Relaxed point defects in HfTiO4 (P2/c)

Each is one defect in a periodic cell, named by the atoms that it adds and removes. Nearby atoms may have rearranged, and its site needn't be the most stable one. Unless it was free, the lattice is the bulk crystal's, which may come from another functional.

One O vacancy (Hf16O63Ti16, charge +2), loosely relaxed in r2SCAN:
95
Lattice="9.5355 -5.5336 -0.1617 -9.5355 -5.5336 0.1617 0.3476 -5.5336 -10.0743" pbc="T T T"
O 4.04 -11.469 -10.02
O -0.728 -11.623 -9.783
O -0.802 -6.178 -9.8
O -5.536 -11.572 -9.709
O 3.859 -8.847 -9.659
O -0.962 -8.932 -9.576
O -0.904 -14.452 -9.542
O -5.745 -8.82 -9.418
Ti 9.622 -10.395 -9.098
Ti 5.124 -10.069 -8.954
Hf 2.882 -12.511 -8.83
Ti -4.507 -10.108 -8.755
Ti 0.284 -10.114 -8.806
Hf 2.698 -7.215 -8.838
Hf -2.034 -12.748 -8.727
Hf -2.171 -7.338 -8.724
O 6.338 -8.925 -8.123
O 6.007 -11.684 -7.991
O 1.546 -8.924 -8.03
O 1.279 -11.751 -7.879
O -3.226 -8.953 -7.935
O 1.331 -6.004 -7.87
O -3.467 -11.659 -7.799
O 3.8 -10.674 -7.512
O -0.831 -10.563 -7.269
O -0.87 -5.017 -7.279
O -5.623 -10.544 -7.232
O -1.027 -7.715 -7.052
O 3.751 -7.738 -7.142
O -0.992 -13.275 -7.033
O -5.872 -7.797 -6.953
Hf 7.37 -9.397 -6.397
Ti 4.993 -6.506 -6.42
Ti 0.266 -12.081 -6.273
Hf 2.629 -9.421 -6.347
Ti 0.204 -6.5 -6.271
Hf -2.125 -9.411 -6.234
Ti -4.576 -6.538 -6.205
Hf -6.724 -9.53 -5.886
O 6.226 -7.685 -5.626
O 1.52 -13.316 -5.547
O 5.937 -10.495 -5.485
O 1.456 -7.695 -5.542
O -3.309 -7.684 -5.449
O 1.196 -4.959 -5.353
O -3.538 -10.506 -5.285
O 1.247 -10.518 -5.347
O 3.81 -11.567 -4.872
O 3.722 -5.9 -4.944
O -0.897 -11.616 -4.74
O -0.917 -6.08 -4.747
O 3.656 -8.855 -4.637
O -1.108 -8.895 -4.53
O -1.119 -3.382 -4.531
O -5.763 -8.816 -4.359
Hf 7.317 -7.254 -3.935
Ti 0.13 -10.081 -3.768
Ti 4.869 -10.085 -3.848
Hf 2.514 -7.209 -3.846
Ti -4.533 -10.119 -3.655
Hf -2.244 -7.201 -3.729
Ti 0.139 -4.567 -3.739
Hf -6.998 -7.2 -3.643
O 6.142 -8.919 -3.109
O 1.373 -8.895 -2.976
O 5.917 -6.13 -2.974
O 1.409 -3.385 -3.007
O -3.345 -8.898 -2.927
O 1.139 -11.649 -2.845
O -3.639 -6.096 -2.761
O 1.171 -6.101 -2.812
O 3.815 -4.958 -2.353
O -0.976 -10.491 -2.2
O -0.978 -4.969 -2.212
O 3.562 -7.671 -2.115
O -5.792 -4.942 -2.147
O -1.172 -7.66 -2.018
O -1.195 -2.167 -2.033
O -5.974 -7.666 -1.923
Ti 4.839 -6.492 -1.405
Hf 2.479 -3.856 -1.283
Ti 0.088 -1 -1.343
Hf -2.294 -9.297 -1.21
Hf 2.421 -9.315 -1.245
Ti -4.718 -6.475 -1.173
Ti 0.088 -6.489 -1.216
Hf -2.342 -3.85 -1.233
O 6.038 -7.685 -0.585
O 1.295 -2.142 -0.481
O -3.448 -7.639 -0.388
O 5.872 -4.923 -0.424
O 1.029 -10.478 -0.293
O 1.331 -7.638 -0.346
O 1.086 -4.949 -0.281
O -3.742 -4.925 -0.242

One Hf vacancy (Hf15O64Ti16, charge -4), loosely relaxed in r2SCAN:
95
Lattice="9.5355 -5.5336 -0.1617 -9.5355 -5.5336 0.1617 0.3476 -5.5336 -10.0743" pbc="T T T"
O -0.675 -6.191 -9.753
O -0.647 -11.712 -9.674
O -5.472 -11.618 -9.709
O -0.975 -14.478 -9.613
O -0.978 -8.955 -9.584
O 3.877 -8.8 -9.574
O -5.522 -8.942 -9.538
Ti 5.049 -10.183 -8.918
Hf 2.687 -7.159 -8.86
Ti 0.287 -15.638 -8.827
Hf -2.088 -12.815 -8.758
Ti 0.328 -10.183 -8.799
Hf -2.066 -7.282 -8.795
Ti -4.444 -10.104 -8.728
O 6.356 -8.954 -8.135
O 1.499 -8.798 -8.145
O 1.362 -14.475 -8.016
O 6.026 -11.712 -8.044
O -3.181 -8.943 -7.943
O -3.482 -11.724 -7.803
O 1.316 -6.085 -7.846
O 1.417 -11.248 -7.581
O 4.041 -10.445 -7.283
O -0.875 -4.999 -7.27
O -5.63 -10.539 -7.196
O -0.897 -10.502 -7.244
O -1.021 -7.683 -7.056
O 3.681 -7.702 -7.134
O -1.021 -13.204 -7.04
O -5.727 -7.735 -6.843
Hf 2.46 -9.491 -6.491
Hf 7.373 -9.372 -6.401
Ti 4.942 -6.531 -6.406
Ti 0.228 -11.956 -6.282
Hf -6.967 -9.244 -6.331
Ti -4.611 -6.521 -6.264
Ti 0.227 -6.461 -6.302
Hf -2.152 -9.331 -6.209
O 1.43 -7.721 -5.573
O 6.223 -7.695 -5.615
O 1.443 -13.193 -5.494
O -3.263 -7.659 -5.45
O 6.045 -10.506 -5.393
O 1.252 -4.929 -5.375
O -3.555 -10.493 -5.341
O 1.201 -10.475 -5.242
O 3.899 -6.182 -4.801
O -0.94 -11.603 -4.709
O 3.588 -9.002 -4.71
O -0.875 -6.087 -4.743
O -5.662 -6.159 -4.595
O -5.926 -8.968 -4.476
O -1.104 -8.891 -4.493
O -1.088 -3.378 -4.534
Ti 4.835 -10.121 -3.885
Hf 2.509 -7.317 -3.861
Hf 7.282 -7.253 -3.903
Ti -4.642 -10.099 -3.775
Ti 0.194 -4.587 -3.758
Ti 0.137 -10.1 -3.707
Hf -2.253 -7.156 -3.741
Hf -7.014 -7.318 -3.615
O 6.116 -8.909 -3.11
O 1.421 -8.967 -3.009
O -3.403 -8.888 -2.989
O 1.16 -6.157 -2.885
O 5.973 -6.069 -2.935
O 1.443 -3.467 -2.935
O 1.132 -11.715 -2.843
O -3.626 -6.084 -2.735
O 3.828 -4.942 -2.403
O -1.013 -4.971 -2.248
O -0.948 -10.492 -2.14
O 3.591 -7.662 -2.147
O -5.76 -4.931 -2.107
O -1.242 -7.658 -2.034
O -1.192 -2.162 -2.031
O -5.932 -7.724 -1.907
Ti 4.804 -6.421 -1.362
Hf -2.351 -9.33 -1.274
Hf 2.46 -9.245 -1.153
Ti -4.731 -6.461 -1.179
Ti 0.107 -6.521 -1.218
Hf 2.568 -3.96 -1.156
Hf -2.341 -3.838 -1.246
Ti 0.087 -0.998 -1.239
O 1.222 -7.736 -0.64
O 6.054 -7.667 -0.602
O 1.35 -2.17 -0.512
O -3.481 -7.68 -0.424
O 5.925 -4.965 -0.402
O 0.99 -4.912 -0.359
O 1.128 -10.542 -0.284
O -3.631 -4.996 -0.213
O 3.615 -5.715 -0.062

One Ti vacancy (Hf16O64Ti15, charge -4), loosely relaxed in r2SCAN:
95
Lattice="9.5355 -5.5336 -0.1617 -9.5355 -5.5336 0.1617 0.3476 -5.5336 -10.0743" pbc="T T T"
O 8.7 -11.628 -10.109
O 3.99 -11.597 -9.866
O -0.719 -11.597 -9.764
O 3.768 -8.873 -9.661
O -1.045 -14.344 -9.589
O -5.36 -11.661 -9.64
O -5.642 -8.907 -9.5
O -0.918 -8.851 -9.537
Hf 2.571 -7.059 -8.995
Ti 4.981 -10.09 -8.896
Hf -2.023 -12.826 -8.833
Hf 2.635 -12.823 -8.795
Ti 0.304 -10.084 -8.816
Ti -4.37 -10.09 -8.732
Hf -1.96 -7.058 -8.628
O 1.525 -8.85 -8.093
O 6.254 -8.909 -8.128
O 1.653 -14.34 -8.042
O 5.963 -11.666 -7.994
O -3.159 -8.874 -7.965
O 1.331 -11.594 -7.865
O -3.384 -11.603 -7.768
O 1.443 -6.093 -7.68
O -0.815 -10.534 -7.274
O 3.916 -10.445 -7.294
O -5.506 -10.441 -7.172
O 3.705 -7.604 -7.223
O -1.139 -5.31 -7.197
O -1.029 -13.255 -7.043
O -0.939 -7.804 -7.017
O -5.779 -7.663 -6.939
Hf 7.372 -9.399 -6.494
Hf 2.567 -9.229 -6.376
Ti 4.973 -6.479 -6.427
Ti 0.223 -6.395 -6.353
Ti 0.219 -12.038 -6.317
Hf -7.018 -9.42 -6.296
Hf -2.142 -9.402 -6.266
Ti -4.562 -6.477 -6.209
O 6.193 -7.686 -5.631
O 1.45 -13.215 -5.538
O -3.286 -7.677 -5.473
O 1.471 -7.67 -5.456
O 1.239 -10.451 -5.419
O 5.99 -10.467 -5.447
O 1.136 -4.908 -5.351
O -3.513 -10.506 -5.247
O -0.909 -11.64 -4.771
O 3.864 -6.124 -4.821
O 3.659 -8.92 -4.635
O -5.655 -6.134 -4.606
O -0.878 -6.149 -4.59
O -1.161 -3.414 -4.565
O -5.893 -8.96 -4.49
O -1.122 -8.964 -4.532
Ti 4.898 -10.118 -3.859
Hf 7.262 -7.234 -3.932
Ti 0.21 -10.138 -3.802
Hf 2.536 -7.234 -3.781
Ti 0.053 -4.603 -3.75
Ti -4.638 -10.107 -3.697
Hf -7.016 -7.313 -3.669
Hf -2.258 -7.311 -3.722
O 6.135 -8.918 -3.084
O 1.138 -11.685 -2.967
O 1.422 -8.947 -2.99
O 1.383 -3.43 -3.022
O -3.382 -8.958 -2.906
O 5.934 -6.122 -2.895
O -3.619 -6.133 -2.788
O 1.168 -6.108 -2.788
O 3.771 -4.971 -2.313
O -0.877 -10.443 -2.205
O 3.607 -7.686 -2.087
O -5.729 -4.933 -2.111
O -0.981 -4.918 -2.136
O -1.209 -2.137 -2.099
O -1.188 -7.683 -2.018
O -5.984 -7.678 -1.921
Ti 4.826 -6.477 -1.289
Hf 2.406 -3.866 -1.289
Hf 2.43 -9.394 -1.224
Ti -4.711 -6.475 -1.185
Ti 0.043 -6.505 -1.24
Hf -2.305 -3.691 -1.183
Ti 0.039 -0.857 -1.198
Hf -2.257 -9.421 -1.101
O -3.495 -7.66 -0.453
O 1.294 -7.715 -0.512
O 6.091 -7.601 -0.492
O 1.206 -2.264 -0.536
O 5.765 -4.905 -0.387
O 1.073 -4.997 -0.286
O -3.656 -4.909 -0.263
O -8.143 -5.299 -0.201

One Ti vacancy (Hf16O64Ti15, charge -3, atomic moments summing to 0.9 μB), loosely relaxed in r2SCAN:
95
Lattice="9.5355 -5.5336 -0.1617 -9.5355 -5.5336 0.1617 0.3476 -5.5336 -10.0743" pbc="T T T"
O 8.694 -11.604 -10.123
O 3.994 -11.592 -9.868
O -0.721 -11.611 -9.76
O 3.771 -8.871 -9.661
O -1.031 -14.355 -9.589
O -5.373 -11.657 -9.646
O -5.653 -8.904 -9.496
O -0.915 -8.849 -9.54
Hf 2.572 -7.066 -8.989
Ti 4.984 -10.083 -8.896
Hf -2.041 -12.807 -8.812
Hf 2.651 -12.805 -8.811
Ti 0.303 -10.084 -8.815
Ti -4.374 -10.081 -8.732
Hf -1.962 -7.064 -8.627
O 1.523 -8.851 -8.091
O 6.268 -8.909 -8.134
O 1.641 -14.351 -8.047
O 5.972 -11.663 -7.991
O -3.162 -8.873 -7.964
O 1.33 -11.608 -7.868
O -3.393 -11.601 -7.771
O 1.445 -6.076 -7.67
O -0.818 -10.534 -7.276
O 3.919 -10.449 -7.298
O -5.508 -10.442 -7.173
O 3.702 -7.605 -7.222
O -1.132 -5.31 -7.216
O -1.029 -13.258 -7.046
O -0.945 -7.796 -7.015
O -5.787 -7.665 -6.944
Hf 7.369 -9.398 -6.484
Hf 2.571 -9.237 -6.373
Ti 4.967 -6.482 -6.421
Ti 0.216 -12.037 -6.313
Hf -7.007 -9.433 -6.273
Hf -2.143 -9.403 -6.261
Ti 0.221 -6.401 -6.332
Ti -4.566 -6.481 -6.205
O 1.453 -13.222 -5.551
O 6.193 -7.689 -5.636
O -3.287 -7.68 -5.469
O 1.468 -7.667 -5.462
O 1.24 -10.454 -5.423
O 5.988 -10.47 -5.447
O 1.134 -4.908 -5.347
O -3.514 -10.513 -5.245
O -0.908 -11.638 -4.769
O 3.86 -6.121 -4.824
O 3.66 -8.917 -4.635
O -5.655 -6.135 -4.609
O -0.88 -6.143 -4.595
O -1.162 -3.41 -4.561
O -5.892 -8.959 -4.491
O -1.122 -8.961 -4.53
Ti 4.898 -10.117 -3.86
Hf 7.262 -7.235 -3.937
Ti 0.212 -10.131 -3.81
Hf 2.534 -7.235 -3.78
Ti -4.638 -10.109 -3.698
Hf -7.018 -7.31 -3.67
Hf -2.253 -7.306 -3.722
Ti 0.052 -4.597 -3.743
O 6.135 -8.915 -3.084
O 1.141 -11.68 -2.962
O 1.423 -8.944 -2.992
O 1.384 -3.427 -3.021
O -3.383 -8.956 -2.904
O 5.94 -6.118 -2.892
O -3.617 -6.134 -2.784
O 1.166 -6.107 -2.789
O 3.773 -4.978 -2.315
O -0.873 -10.442 -2.209
O 3.607 -7.689 -2.085
O -5.728 -4.937 -2.111
O -0.982 -4.92 -2.133
O -1.207 -2.132 -2.092
O -1.193 -7.69 -2.002
O -5.982 -7.683 -1.924
Ti 4.83 -6.479 -1.294
Hf 2.409 -3.87 -1.292
Hf 2.438 -9.39 -1.235
Ti -4.706 -6.479 -1.191
Ti 0.045 -6.503 -1.243
Hf -2.31 -3.7 -1.184
Ti 0.042 -0.866 -1.224
Hf -2.27 -9.435 -1.129
O 1.294 -7.717 -0.51
O 6.098 -7.599 -0.491
O 1.211 -2.255 -0.538
O -3.487 -7.661 -0.444
O 5.766 -4.904 -0.388
O 1.072 -4.996 -0.283
O -3.66 -4.912 -0.259
O -8.151 -5.301 -0.181

One interstitial O atom (Hf16O65Ti16, charge -2), relaxed in r2SCAN:
97
Lattice="9.5355 -5.5336 -0.1617 -9.5355 -5.5336 0.1617 0.3476 -5.5336 -10.0743" pbc="T T T"
O 4.13 -11.67 -9.945
O -0.792 -11.565 -9.799
O 3.792 -8.939 -9.731
O -0.72 -6.076 -9.732
O -0.93 -14.408 -9.572
O -5.525 -11.626 -9.63
O -5.718 -8.872 -9.473
O -0.941 -8.881 -9.539
Ti 5.037 -10.127 -9.009
Hf 2.656 -7.288 -8.868
Hf -2.092 -12.75 -8.763
Hf -2.075 -7.197 -8.755
Ti 0.294 -15.598 -8.743
Hf 2.775 -12.624 -8.749
Ti -4.489 -10.081 -8.736
Ti 0.313 -10.089 -8.741
O 6.277 -8.893 -8.224
O 1.569 -14.428 -8.023
O 1.596 -8.964 -7.99
O -3.228 -8.869 -7.997
O 1.159 -11.731 -7.911
O 6.168 -11.506 -7.869
O 1.334 -6.109 -7.884
O -3.428 -11.598 -7.766
O 3.624 -10.839 -7.692
O -0.831 -10.492 -7.201
O 3.772 -7.695 -7.166
O -0.819 -4.932 -7.182
O -5.57 -10.491 -7.14
O -1.102 -13.243 -7.027
O -1.033 -7.657 -7.042
O -5.742 -7.724 -6.925
Hf 7.106 -9.468 -6.424
Ti 4.987 -6.452 -6.369
Ti 0.155 -12.061 -6.307
Hf 2.852 -9.407 -6.286
Hf -2.214 -9.341 -6.259
Ti 0.276 -6.504 -6.284
Hf -6.902 -9.33 -6.163
Ti -4.535 -6.366 -6.183
O 4.96 -9.857 -6.044
O 1.544 -7.707 -5.583
O 6.238 -7.671 -5.614
O 1.46 -13.203 -5.534
O -3.369 -7.776 -5.484
O -3.518 -10.511 -5.264
O 1.308 -10.484 -5.333
O 1.299 -4.973 -5.339
O -2.988 -5.445 -4.875
O 3.874 -6.093 -4.806
O -0.864 -11.658 -4.688
O -1.138 -8.922 -4.56
O -0.612 -6.271 -4.587
O -5.65 -6.127 -4.606
O -1.161 -3.455 -4.597
O -5.898 -8.905 -4.418
O 3.538 -8.873 -4.419
Ti 4.972 -10.13 -3.949
Hf 7.313 -7.278 -3.901
Ti 0.157 -10.07 -3.824
Hf 2.472 -7.195 -3.826
Hf -2.309 -7.135 -3.817
Ti 0.108 -4.58 -3.814
Ti -4.624 -10.076 -3.697
Hf -7.071 -7.188 -3.638
O 6.168 -8.929 -3.088
O 1.333 -3.313 -3.052
O -3.387 -8.869 -2.951
O 1.29 -8.818 -2.961
O 5.954 -6.108 -2.968
O 1.16 -11.566 -2.795
O 1.298 -5.936 -2.671
O -3.66 -6.102 -2.649
O 3.854 -4.916 -2.287
O -0.983 -10.447 -2.197
O -0.968 -4.918 -2.224
O 3.554 -7.638 -2.099
O -5.764 -4.923 -2.106
O -1.218 -7.604 -2.035
O -1.191 -2.13 -2.01
O -6.03 -7.672 -1.93
Ti 4.861 -6.505 -1.414
Hf 2.352 -3.89 -1.39
Hf 2.415 -9.307 -1.287
Hf -2.313 -9.272 -1.243
Ti -4.792 -6.457 -1.17
Ti 0.056 -6.468 -1.217
Hf -2.319 -3.849 -1.178
Ti 0.028 -0.883 -1.237
O 6.102 -7.662 -0.583
O 1.258 -2.143 -0.505
O -3.498 -7.642 -0.405
O 1.314 -7.602 -0.428
O 5.868 -4.934 -0.426
O 1.051 -10.436 -0.293
O -3.74 -4.917 -0.207
O 1.061 -4.926 -0.232

One interstitial O atom (Hf16O65Ti16, charge -1, atomic moments summing to 0.9 μB), loosely relaxed in r2SCAN:
97
Lattice="9.5355 -5.5336 -0.1617 -9.5355 -5.5336 0.1617 0.3476 -5.5336 -10.0743" pbc="T T T"
O 4.117 -11.657 -9.949
O -0.788 -11.551 -9.822
O 3.82 -8.919 -9.712
O -0.72 -6.07 -9.747
O -0.903 -14.396 -9.592
O -5.52 -11.633 -9.615
O -5.714 -8.868 -9.461
O -0.928 -8.878 -9.538
Ti 5.063 -10.124 -8.994
Ti 0.297 -15.6 -8.764
Hf -2.065 -12.732 -8.756
Hf 2.76 -12.637 -8.776
Ti 0.319 -10.098 -8.757
Hf 2.663 -7.284 -8.839
Hf -2.054 -7.209 -8.755
Ti -4.48 -10.078 -8.715
O 6.346 -8.899 -8.263
O 1.571 -14.43 -8.031
O 1.581 -8.959 -7.982
O -3.218 -8.887 -7.971
O 1.163 -11.732 -7.914
O 6.131 -11.575 -7.915
O 1.335 -6.107 -7.868
O -3.438 -11.624 -7.762
O 3.583 -10.799 -7.704
O -0.846 -10.507 -7.225
O -0.821 -4.944 -7.204
O -5.575 -10.503 -7.135
O 3.769 -7.719 -7.137
O -1.095 -13.245 -7.021
O -1.019 -7.671 -7.038
O -5.753 -7.722 -6.935
Hf 7.184 -9.428 -6.45
Ti 4.987 -6.461 -6.365
Ti 0.165 -12.048 -6.294
O 4.995 -9.945 -6.342
Hf 2.788 -9.425 -6.283
Ti 0.272 -6.511 -6.283
Hf -6.917 -9.349 -6.166
Hf -2.184 -9.345 -6.242
Ti -4.548 -6.422 -6.207
O 1.532 -7.712 -5.552
O 6.212 -7.713 -5.598
O 1.458 -13.207 -5.534
O -3.342 -7.723 -5.471
O 1.276 -10.485 -5.352
O -3.517 -10.505 -5.267
O 1.295 -4.984 -5.33
O -3.125 -5.266 -4.857
O 3.88 -6.093 -4.803
O -0.887 -11.641 -4.698
O -0.715 -6.205 -4.644
O -5.676 -6.049 -4.64
O -1.141 -3.426 -4.586
O -1.133 -8.9 -4.539
O 3.614 -8.896 -4.464
O -5.884 -8.89 -4.438
Hf 7.308 -7.277 -3.894
Ti 0.142 -10.067 -3.806
Hf 2.49 -7.188 -3.814
Hf -2.324 -7.101 -3.789
Ti 0.113 -4.566 -3.81
Ti -4.622 -10.075 -3.694
Ti 4.902 -10.119 -3.748
Hf -7.052 -7.199 -3.653
O -3.387 -8.859 -2.95
O 6.147 -8.907 -3.031
O 1.33 -8.846 -2.978
O 5.963 -6.091 -2.952
O 1.355 -3.329 -3.04
O 1.164 -11.59 -2.81
O 1.246 -5.991 -2.723
O -3.663 -6.107 -2.609
O 3.832 -4.924 -2.301
O -0.968 -10.448 -2.201
O -0.978 -4.926 -2.233
O 3.566 -7.648 -2.105
O -5.764 -4.918 -2.067
O -1.221 -7.608 -2.048
O -1.184 -2.136 -2.009
O -6.014 -7.663 -1.933
Ti 4.863 -6.505 -1.4
Hf 2.382 -3.864 -1.359
Hf 2.394 -9.288 -1.258
Hf -2.308 -9.288 -1.246
Ti 0.045 -6.464 -1.242
Hf -2.311 -3.859 -1.156
Ti 0.042 -0.904 -1.245
Ti -4.775 -6.504 -1.104
O 6.103 -7.667 -0.568
O 1.274 -2.14 -0.488
O -3.484 -7.655 -0.393
O 1.313 -7.611 -0.443
O 5.858 -4.927 -0.432
O 1.057 -10.447 -0.293
O 1.072 -4.929 -0.25
O -3.735 -4.93 -0.186

One interstitial O atom (Hf16O65Ti16, charge -3, atomic moments summing to 0.9 μB), loosely relaxed in r2SCAN:
97
Lattice="9.5355 -5.5336 -0.1617 -9.5355 -5.5336 0.1617 0.3476 -5.5336 -10.0743" pbc="T T T"
O 4.107 -11.661 -9.965
O -0.792 -11.57 -9.799
O 3.775 -8.925 -9.721
O -0.713 -6.078 -9.728
O -0.918 -14.407 -9.578
O -5.518 -11.63 -9.617
O -5.714 -8.872 -9.475
O -0.945 -8.883 -9.541
Ti 5.035 -10.15 -8.974
Hf 2.666 -7.3 -8.871
Hf -2.097 -12.759 -8.757
Hf -2.082 -7.194 -8.758
Ti 0.294 -15.601 -8.745
Hf 2.783 -12.621 -8.74
Ti -4.491 -10.081 -8.732
Ti 0.303 -10.09 -8.745
O 6.313 -8.874 -8.23
O 1.564 -14.428 -8.028
O 1.587 -8.967 -7.989
O -3.227 -8.871 -7.993
O 1.147 -11.736 -7.914
O 6.171 -11.516 -7.897
O 1.339 -6.108 -7.888
O -3.427 -11.595 -7.763
O 3.594 -10.852 -7.693
O -0.838 -10.486 -7.199
O 3.771 -7.696 -7.162
O -0.811 -4.927 -7.18
O -5.572 -10.499 -7.136
O -1.098 -13.238 -7.021
O -1.034 -7.652 -7.041
O -5.753 -7.744 -6.934
Hf 7.104 -9.46 -6.429
Ti 4.986 -6.452 -6.368
Ti 0.154 -12.052 -6.301
Hf 2.856 -9.419 -6.291
Hf -2.218 -9.328 -6.251
Ti 0.277 -6.499 -6.286
Hf -6.896 -9.316 -6.173
Ti -4.53 -6.344 -6.171
O 4.964 -9.853 -6.082
O 1.545 -7.708 -5.591
O 6.239 -7.67 -5.61
O 1.45 -13.205 -5.528
O -3.368 -7.785 -5.467
O -3.52 -10.512 -5.27
O 1.29 -10.475 -5.343
O 1.307 -4.972 -5.34
O -2.953 -5.434 -4.89
O 3.877 -6.095 -4.802
O -0.873 -11.658 -4.68
O -1.136 -8.92 -4.556
O -0.598 -6.277 -4.584
O -5.696 -6.117 -4.596
O -1.145 -3.452 -4.597
O -5.9 -8.907 -4.419
O 3.536 -8.878 -4.43
Ti 4.97 -10.163 -3.98
Hf 7.306 -7.296 -3.888
Ti 0.152 -10.077 -3.824
Hf 2.474 -7.206 -3.835
Hf -2.307 -7.127 -3.824
Ti 0.117 -4.582 -3.811
Ti -4.619 -10.073 -3.698
Hf -7.071 -7.198 -3.633
O 6.184 -8.92 -3.076
O 1.29 -8.825 -2.965
O 5.956 -6.103 -2.973
O 1.342 -3.326 -3.037
O -3.386 -8.869 -2.95
O 1.154 -11.572 -2.802
O -3.657 -6.107 -2.652
O 1.295 -5.953 -2.678
O 3.856 -4.91 -2.293
O -0.983 -10.442 -2.189
O -0.968 -4.919 -2.226
O 3.554 -7.634 -2.106
O -5.768 -4.923 -2.071
O -1.216 -7.6 -2.039
O -1.186 -2.126 -2
O -6.027 -7.671 -1.926
Ti 4.861 -6.494 -1.411
Hf 2.373 -3.889 -1.363
Hf 2.421 -9.296 -1.29
Hf -2.328 -9.273 -1.235
Ti 0.054 -6.468 -1.218
Ti -4.794 -6.443 -1.172
Hf -2.329 -3.845 -1.192
Ti 0.032 -0.875 -1.235
O 6.096 -7.664 -0.577
O 1.256 -2.136 -0.507
O -3.493 -7.636 -0.409
O 1.313 -7.599 -0.426
O 5.88 -4.941 -0.438
O 1.056 -10.435 -0.299
O -3.735 -4.918 -0.2
O 1.052 -4.92 -0.238

One interstitial Hf atom (Hf17O64Ti16, charge +4), loosely relaxed in r2SCAN:
97
Lattice="9.5355 -5.5336 -0.1617 -9.5355 -5.5336 0.1617 0.3476 -5.5336 -10.0743" pbc="T T T"
O 3.995 -11.586 -9.838
O -0.784 -6.051 -9.773
O -0.703 -11.66 -9.713
O -5.494 -11.565 -9.703
O -0.935 -8.885 -9.691
O -0.927 -14.442 -9.568
O 3.801 -8.877 -9.643
O -5.705 -8.887 -9.484
Hf 2.696 -12.796 -8.871
Ti 0.306 -10.04 -8.904
Ti 5.072 -10.036 -8.895
Hf 2.673 -7.225 -8.932
Hf -2.086 -7.262 -8.763
Ti 0.302 -15.574 -8.735
Hf -2.061 -12.759 -8.702
Ti -4.462 -10.086 -8.735
O 6.343 -8.874 -8.151
O 1.534 -8.905 -8.07
O 6.154 -11.586 -7.956
O -3.221 -8.885 -7.988
O 1.543 -14.417 -7.949
O 1.395 -11.583 -7.863
O 1.314 -6.126 -7.924
O -3.428 -11.565 -7.768
O -0.836 -10.51 -7.275
O 4.019 -10.457 -7.349
O 3.698 -7.654 -7.183
O -0.775 -4.989 -7.233
O -5.544 -10.414 -7.093
O -1.013 -7.757 -7.082
O -0.977 -13.221 -7.014
O -5.806 -7.658 -6.97
Ti 0.245 -11.87 -6.455
Hf 7.367 -9.404 -6.457
Ti 4.904 -6.479 -6.453
Hf 2.61 -9.393 -6.364
Ti 0.287 -6.588 -6.399
Hf -2.237 -9.405 -6.254
Ti -4.501 -6.483 -6.316
Hf -6.916 -9.299 -6.079
O 6.143 -7.755 -5.722
O -3.344 -7.762 -5.472
O 1.505 -7.705 -5.529
O 1.165 -10.444 -5.38
O 1.486 -13.108 -5.319
O 1.275 -5.02 -5.342
O -3.417 -5.041 -5.229
O -3.383 -10.686 -5.07
O 3.895 -11.462 -4.993
O -0.881 -6.286 -4.766
O 3.92 -6.074 -4.794
O -0.904 -11.761 -4.668
O 3.687 -8.881 -4.664
O -1.161 -8.967 -4.553
O -1.102 -3.552 -4.571
O -5.832 -8.781 -4.396
Hf 6.856 -6.971 -4.039
Ti 4.96 -10.077 -3.94
Ti 0.133 -10.024 -3.779
Hf 2.612 -7.283 -3.825
Ti 0.132 -5.1 -3.781
Hf 0.13 -2.257 -3.781
Hf -2.347 -7.28 -3.734
Ti -4.697 -10.076 -3.621
Hf -6.598 -6.979 -3.515
O 6.093 -8.775 -3.166
O 1.426 -8.965 -3.007
O 1.371 -3.543 -2.992
O 1.163 -11.76 -2.897
O -3.427 -8.872 -2.898
O 1.15 -6.283 -2.793
O -3.643 -6.062 -2.757
O 5.915 -5.913 -2.718
O -5.888 -5.156 -2.327
O 3.68 -5.042 -2.332
O -0.902 -10.443 -2.182
O -1.007 -5.016 -2.218
O -1.224 -2.041 -2.242
O 3.611 -7.763 -2.088
O -1.239 -7.707 -2.033
O -5.875 -7.757 -1.837
Hf 2.503 -9.406 -1.308
Hf 2.431 -3.868 -1.268
Hf -2.359 -3.768 -1.326
Hf -2.35 -9.398 -1.203
Ti -0.024 -6.587 -1.165
Ti 4.766 -6.481 -1.243
Ti -4.639 -6.477 -1.108
Ti 0.019 -0.804 -1.108
O 6.07 -7.658 -0.59
O 1.278 -7.755 -0.48
O 1.243 -2.151 -0.547
O -3.433 -7.655 -0.379
O 5.779 -4.923 -0.367
O 1.098 -10.509 -0.288
O 1.039 -4.989 -0.328
O -3.727 -4.88 -0.301
